Relaxed surfaces of YTiSbO6 (P-31c)

Miller indices refer to the conventional cell with roughly a = 5.2 Å, c = 9.7 Å. A slab's termination, or an adsorbate's site, needn't be the most stable one. Unless it was free, the lattice is the bulk crystal's, which may come from another functional.

A (10-12) slab (48 O, 8 Sb, 8 Ti and 8 Y atoms), relaxed in r2SCAN:
72
Lattice="5.1725 0 0 0 13.2189 0 0 0 27.5619" pbc="T T F"
O 1.556 6.385 7.699
O 4.065 13.008 7.677
O 0.793 9.134 7.88
O 3.396 2.509 7.961
Ti 2.765 0.928 8.407
Sb 0.097 7.473 8.439
O 4.275 5.692 8.456
O 1.671 12.228 8.48
O 0.928 1.466 8.911
Y 5.067 3.494 8.934
O 3.49 8.091 8.915
Y 2.452 10.179 8.907
Ti 2.598 6.247 9.199
Sb 0.032 12.915 9.243
O 1.896 4.51 9.703
O 4.451 11.125 9.755
O 3.574 0.655 10.083
O 1.005 7.225 10.125
O 1.631 10.072 10.943
O 4.251 3.445 10.952
O 3.354 6.134 11.123
O 0.736 12.748 11.138
Sb 2.596 4.377 11.564
Ti 5.148 11.01 11.561
O 1.65 2.64 11.841
O 4.232 9.244 11.843
Y 2.572 0.54 12.138
Y 5.136 7.136 12.143
O 0.936 5.055 12.4
O 3.526 11.677 12.401
Ti 0.021 3.337 12.701
Sb 2.582 9.944 12.678
O 4.466 1.537 13.044
O 1.861 8.129 13.067
O 3.55 4.228 13.3
O 0.927 10.836 13.3
O 1.659 0.422 14.261
O 4.209 7.03 14.262
O 0.725 3.129 14.495
O 3.292 9.72 14.518
Sb 0.004 1.314 14.884
Ti 2.565 7.921 14.861
O 1.65 6.203 15.162
O 4.232 12.8 15.161
Y 2.623 4.122 15.419
Y 0.014 10.717 15.424
O 3.527 2.014 15.719
O 0.936 8.618 15.721
Ti 2.61 0.247 16.001
Sb 5.162 6.881 15.998
O 4.405 5.124 16.439
O 1.851 11.729 16.424
O 0.956 1.186 16.619
O 3.508 7.813 16.61
O 1.582 4.033 17.437
O 4.185 10.603 17.479
O 3.308 0.133 17.807
O 0.69 6.747 17.859
Sb 2.554 11.561 18.319
Ti 5.161 5.01 18.363
O 4.268 3.167 18.647
Y 2.692 7.764 18.628
Y 0.134 1.079 18.655
O 1.659 9.792 18.651
Sb 2.489 3.785 19.123
O 3.484 5.565 19.106
O 0.916 12.249 19.082
Ti 4.994 10.33 19.154
O 4.362 8.749 19.601
O 1.794 2.124 19.682
O 1.031 4.873 19.863
O 3.693 11.468 19.885

A (11-20) slab (48 O, 8 Sb, 8 Ti and 8 Y atoms), relaxed in r2SCAN:
72
Lattice="8.959 0 0 0 9.7198 0 0 0 24.9485" pbc="T T F"
O 7.353 1.42 7.731
O 4.443 1.473 7.726
O 1.606 6.28 7.731
O 4.516 6.333 7.726
O 1.617 1.149 7.768
O 7.342 6.009 7.768
Ti 2.88 2.048 8.544
Ti 6.079 6.908 8.544
Y 8.853 0.162 8.734
Sb 5.95 2.297 8.653
Y 0.106 5.022 8.734
Sb 3.009 7.157 8.653
O 4.548 3.521 9.24
O 4.412 8.381 9.24
O 1.654 3.436 9.412
O 7.305 8.296 9.412
O 7.346 3.505 9.539
O 1.613 8.365 9.539
O 2.893 1.286 10.268
O 6.117 1.315 10.334
O 6.067 6.146 10.268
O 2.842 6.175 10.334
O 8.954 1.376 10.525
O 0.005 6.235 10.525
Sb 1.517 2.469 11.145
Y 4.452 4.768 11.143
Sb 7.442 7.329 11.145
Y 4.507 9.628 11.143
Ti 7.465 2.562 11.186
Ti 1.494 7.422 11.186
O 0.017 3.563 11.866
O 8.942 8.423 11.866
O 2.894 3.468 12.095
O 6.108 3.508 12.143
O 6.065 8.328 12.095
O 2.851 8.368 12.143
O 1.628 1.352 12.805
O 7.331 6.212 12.805
O 7.374 1.392 12.853
O 1.585 6.252 12.853
O 4.497 1.297 13.083
O 4.462 6.156 13.083
Y 8.931 0.092 13.806
Ti 2.986 2.298 13.762
Sb 5.996 2.391 13.803
Y 0.028 4.952 13.806
Ti 5.973 7.158 13.762
Sb 2.963 7.251 13.803
O 4.474 3.484 14.423
O 4.485 8.344 14.423
O 1.637 3.545 14.615
O 7.322 8.405 14.615
O 7.372 3.574 14.681
O 1.587 8.434 14.681
O 2.866 1.355 15.409
O 6.093 6.215 15.409
O 6.133 1.424 15.536
O 2.826 6.284 15.536
O 0.068 1.339 15.708
O 8.891 6.199 15.708
Y 4.373 4.698 16.215
Y 4.586 9.558 16.215
Sb 1.471 2.563 16.296
Sb 7.489 7.423 16.296
Ti 7.36 2.812 16.404
Ti 1.599 7.672 16.404
O 2.874 3.44 17.218
O 8.923 3.387 17.223
O 6.097 3.711 17.181
O 0.036 8.247 17.223
O 6.085 8.3 17.218
O 2.862 8.571 17.181

A (11-24) slab (72 O, 12 Sb, 12 Ti and 12 Y atoms), relaxed in r2SCAN:
108
Lattice="8.959 0 0 0 14.1948 0 0 0 24.7457" pbc="T T F"
O 0.084 0.809 7.415
O 8.875 7.906 7.415
O 2.724 1.164 7.773
O 6.235 8.262 7.773
O 6.639 1.41 7.883
O 6.146 5.365 7.943
O 2.32 8.507 7.883
O 2.814 12.463 7.943
O 0.021 5.394 7.953
Sb 7.453 6.71 8.022
O 8.938 12.491 7.953
Sb 1.506 13.808 8.022
Y 8.673 3.015 8.124
O 2.885 5.675 8.13
Y 0.286 10.113 8.124
O 6.074 12.772 8.13
Ti 1.53 6.733 8.2
Ti 7.429 13.831 8.2
O 4.463 2.933 9.329
O 4.496 10.031 9.329
Ti 2.983 1.704 9.485
O 1.458 3.021 9.469
Y 4.561 5.235 9.533
Ti 5.976 8.802 9.485
O 7.501 10.118 9.469
Y 4.398 12.332 9.533
Sb 5.982 1.675 9.722
O 7.293 3.173 9.705
Sb 2.977 8.772 9.722
O 1.666 10.27 9.705
O 1.601 0.171 9.877
O 4.477 0.424 9.891
O 7.358 7.268 9.877
O 4.482 7.521 9.891
O 7.443 0.228 9.987
O 1.516 7.326 9.987
O 8.905 4.802 11.21
O 2.846 4.935 11.237
O 0.054 11.899 11.21
O 6.113 12.032 11.237
Sb 1.437 3.52 11.422
O 6.1 4.979 11.402
Sb 7.522 10.618 11.422
O 2.859 12.076 11.402
O 2.788 2.1 11.494
O 6.171 9.197 11.494
Y 0.152 0.001 11.607
O 6.046 2.14 11.642
Y 8.807 7.098 11.607
O 2.913 9.238 11.642
Ti 7.415 3.56 11.664
Ti 1.544 10.657 11.664
O 8.901 2.277 11.813
O 0.058 9.375 11.813
O 4.422 6.705 12.933
O 4.537 13.802 12.933
Y 4.327 1.884 13.139
Ti 2.935 5.422 13.082
O 1.566 6.842 13.104
Y 4.632 8.982 13.139
Ti 6.024 12.52 13.082
O 7.393 13.939 13.104
O 1.621 4.004 13.344
Sb 5.917 5.462 13.324
O 7.267 6.882 13.252
O 7.338 11.101 13.344
Sb 3.042 12.56 13.324
O 1.692 13.98 13.252
O 7.325 4.047 13.509
O 4.425 4.181 13.536
O 1.634 11.145 13.509
O 4.534 11.278 13.536
O 5.995 1.657 14.758
O 2.964 8.754 14.758
O 0.002 1.461 14.855
O 2.878 1.714 14.869
O 8.957 8.558 14.855
O 6.081 8.812 14.869
Sb 7.457 0.21 15.024
O 2.814 5.809 15.041
Sb 1.502 7.307 15.024
O 6.146 12.907 15.041
Y 0.081 3.747 15.213
Y 8.878 10.845 15.213
Ti 1.496 0.181 15.261
O 5.938 5.962 15.277
Ti 7.463 7.278 15.261
O 3.021 13.059 15.277
O 8.943 6.049 15.416
O 0.016 13.146 15.416
Ti 6.01 2.249 16.546
Ti 2.949 9.347 16.546
O 7.365 3.308 16.616
Y 4.193 5.967 16.622
O 1.594 10.405 16.616
Y 4.766 13.064 16.622
Sb 2.974 2.272 16.723
Sb 5.986 9.369 16.723
O 1.666 3.617 16.802
O 4.5 3.588 16.793
O 4.459 10.686 16.793
O 7.293 10.714 16.802
O 6.799 0.475 16.862
O 2.16 7.573 16.862
O 1.756 0.721 16.973
O 7.203 7.818 16.973
O 4.396 1.076 17.331
O 4.563 8.174 17.331

A (0001) slab (48 O, 8 Sb, 8 Ti and 8 Y atoms), relaxed in r2SCAN:
72
Lattice="5.1725 0 0 0 8.959 0 0 0 34.7396" pbc="T T F"
O 2.162 0.011 8.867
O 4.172 1.804 8.857
O 1.575 2.731 8.94
O 1.501 6.263 8.937
O 4.123 7.117 8.866
O 4.507 4.47 8.958
Y 0.036 8.919 9.022
Ti 2.594 1.619 9.902
Ti 5.166 5.846 9.871
Sb 5.17 3.039 10.065
Sb 2.597 7.388 10.081
O 0.83 1.425 10.948
O 3.55 8.934 10.925
O 0.85 7.604 10.975
O 3.502 2.85 11.138
O 0.766 4.476 11.169
O 3.504 6.06 11.17
Y 2.611 4.481 12.484
Y 5.147 0 12.559
O 1.622 2.842 13.84
O 1.652 6.123 13.844
O 1.908 8.948 13.831
O 4.235 1.647 13.858
O 4.463 4.467 13.871
O 4.225 7.333 13.866
Sb 2.58 1.496 14.939
Ti 5.171 2.991 14.932
Sb 0.006 5.97 14.94
Ti 2.587 7.461 14.938
O 0.919 1.616 16.012
O 3.524 2.866 16.016
O 0.728 4.468 16.016
O 3.514 6.103 16.016
O 0.945 7.351 16.012
O 3.3 8.95 16.012
Y 5.165 0.003 17.369
Y 2.593 4.476 17.371
O 1.858 0.011 18.724
O 4.234 1.613 18.723
O 1.667 2.863 18.728
O 4.459 4.489 18.728
O 1.641 6.087 18.728
O 4.245 7.335 18.724
Ti 2.588 1.488 19.808
Sb 0.006 2.983 19.801
Ti 5.171 5.977 19.802
Sb 2.58 7.469 19.799
O 3.296 0.013 20.869
O 0.964 1.638 20.9
O 3.524 2.832 20.881
O 0.679 4.49 20.908
O 3.534 6.105 20.873
O 0.934 7.315 20.896
Y 2.612 4.48 22.18
Y 5.148 8.958 22.256
O 1.821 0.003 23.571
O 4.257 1.629 23.601
O 4.255 7.378 23.569
O 1.757 3.055 23.791
O 4.208 4.505 23.814
O 1.737 5.835 23.764
Sb 2.588 1.44 24.675
Sb 5.161 6.05 24.659
Ti 5.165 2.86 24.837
Ti 2.593 7.593 24.869
Y 2.551 4.519 25.717
O 3.252 0.009 25.781
O 1.011 1.748 25.8
O 1.085 7.175 25.803
O 3.587 2.675 25.882
O 0.424 4.469 25.873
O 3.636 6.322 25.873

A (10-14) slab (60 O, 10 Sb, 10 Ti and 10 Y atoms), relaxed in r2SCAN:
90
Lattice="5.1725 0 0 0 20.3846 0 0 0 25.7492" pbc="T T F"
O 4.8 9.555 7.485
O 4.711 19.737 7.545
O 0.346 12.975 7.747
O 0.343 2.76 7.789
Ti 4.922 1.099 8.279
O 1.512 7.605 8.332
Sb 4.901 11.288 8.297
O 1.582 17.781 8.373
Y 0.091 4.598 8.779
O 4.201 6.686 8.835
Y 0.067 14.931 8.805
O 4.208 16.901 8.842
O 3.186 11.659 8.896
O 3.402 1.457 9
Ti 0.02 8.397 8.999
Sb 0.001 18.667 9.107
O 0.715 0.124 9.654
O 1.988 5.195 9.706
O 0.671 10.315 9.672
O 1.976 15.381 9.677
Sb 2.571 7.126 9.921
Ti 2.546 17.369 9.894
O 3.518 8.827 10.108
O 3.504 18.999 10.176
O 4.309 14.039 10.523
O 4.301 3.877 10.577
Y 2.558 0.623 10.772
O 0.902 7.711 10.817
Y 2.555 10.793 10.79
O 0.899 17.896 10.816
O 1.681 2.798 11.136
O 1.665 12.969 11.14
Sb 2.639 14.691 11.411
Ti 2.632 4.515 11.454
O 3.318 6.325 11.607
O 3.329 16.514 11.596
O 4.431 11.555 11.92
O 4.443 1.362 11.97
Sb 0.059 3.172 12.181
Ti 0.063 13.364 12.187
O 0.973 15.083 12.436
O 1.007 4.91 12.461
O 1.595 10.033 12.739
O 1.576 20.257 12.75
Y 0 6.952 12.875
Y 0 17.144 12.875
O 3.578 3.871 13.01
O 3.597 14.031 12.999
O 4.166 8.993 13.288
O 4.2 19.205 13.314
Ti 5.11 0.54 13.562
Sb 5.114 10.732 13.568
O 0.741 2.349 13.83
O 0.73 12.542 13.78
O 1.854 7.579 14.142
O 1.843 17.775 14.153
Ti 2.54 9.389 14.295
Sb 2.534 19.598 14.338
O 3.508 0.935 14.609
O 3.491 11.106 14.614
O 4.27 6.193 14.932
O 4.274 16.392 14.933
Y 2.617 3.11 14.959
Y 2.615 13.281 14.977
O 0.872 10.026 15.172
O 0.863 20.25 15.226
O 1.654 5.077 15.641
O 1.668 15.289 15.574
Sb 2.602 6.778 15.828
Ti 2.627 16.92 15.855
O 3.185 8.709 16.043
O 4.502 3.589 16.078
O 4.457 13.78 16.095
O 3.196 18.907 16.072
Sb 5.172 15.621 16.642
O 1.77 12.446 16.749
Ti 5.153 5.506 16.751
O 1.987 2.245 16.853
O 0.971 7.218 16.914
O 0.965 17.387 16.907
Y 5.105 19.357 16.944
Y 5.081 9.306 16.97
O 3.66 6.299 17.418
O 3.59 16.508 17.376
Sb 0.272 2.616 17.452
Ti 0.251 12.804 17.47
O 4.826 0.929 18.002
O 4.83 11.144 17.96
O 0.461 14.552 18.204
O 0.373 4.348 18.264

A (10-13) slab (48 O, 8 Sb, 8 Ti and 8 Y atoms), relaxed in r2SCAN with the first 28 atoms held:
72
Lattice="5.1725 0 0 2.5863 16.5852 0 0 0 25.6489" pbc="T T F"
Y 2.586 9.326 10.859
O 6.833 11.435 11.002
Ti 2.586 13.17 11.078
O 3.302 15.002 11.082
O 6.117 6.212 11.442
O 4.247 2.323 11.594
O 4.457 10.109 11.961
Sb 5.173 11.96 11.953
O 6.117 13.703 12.022
Y 5.173 15.804 12.171
O 1.641 1.319 12.321
Sb 2.586 3.062 12.39
O 3.302 4.913 12.382
O 3.512 12.699 12.748
O 1.641 8.81 12.9
O 4.457 0.02 13.26
Ti 5.173 1.852 13.265
O 0.926 3.587 13.341
Y 5.173 5.696 13.484
O 4.247 7.806 13.627
Ti 5.173 9.54 13.703
O 5.888 11.373 13.708
O 3.531 2.583 14.068
O 4.247 15.279 14.22
O 1.871 6.48 14.586
Sb 2.586 8.33 14.578
O 3.531 10.074 14.647
Y 2.586 12.174 14.797
O 5.565 10.968 7.666
O 6.698 15.875 7.697
O 4.719 7.558 7.93
O 4.28 14.955 8.313
Ti 4.946 9.389 8.363
Y 5.284 12.925 8.407
O 3.47 1.925 8.479
Ti 2.812 0.317 8.604
O 1.597 5.81 9
O 3.417 9.885 8.991
O 0.991 0.75 9.226
Sb 2.684 15.554 9.222
O 7.152 13.643 9.303
Y 5.097 2.864 9.613
O 4.236 4.944 9.626
Sb 5.177 6.74 9.651
O 5.889 8.652 9.888
O 6.192 16.28 10.204
O 4.255 12.44 10.285
Ti 2.55 5.499 10.521
O 1.876 3.575 10.635
O 3.512 7.206 10.644
O 0.694 1.32 15.034
Sb 2.602 15.997 15.026
O 6.823 14.273 15.112
O 6.081 9.058 15.419
O 4.109 5.213 15.469
O 4.492 12.831 15.79
Y 2.674 2.036 15.986
O 6.122 16.552 16.042
Ti 5.134 14.843 16.101
O 1.598 4.139 16.445
Ti 2.494 5.914 16.417
O 3.164 7.836 16.424
O 3.641 15.678 16.678
O 1.953 11.582 16.806
Sb 4.99 4.643 17.091
Y 5.069 8.503 17.197
O 4.284 2.916 17.303
O 6.009 6.407 17.347
Sb 5.422 12.122 17.314
O 5.536 13.943 17.842
O 3.53 5.631 17.951
O 4.772 10.499 18.045
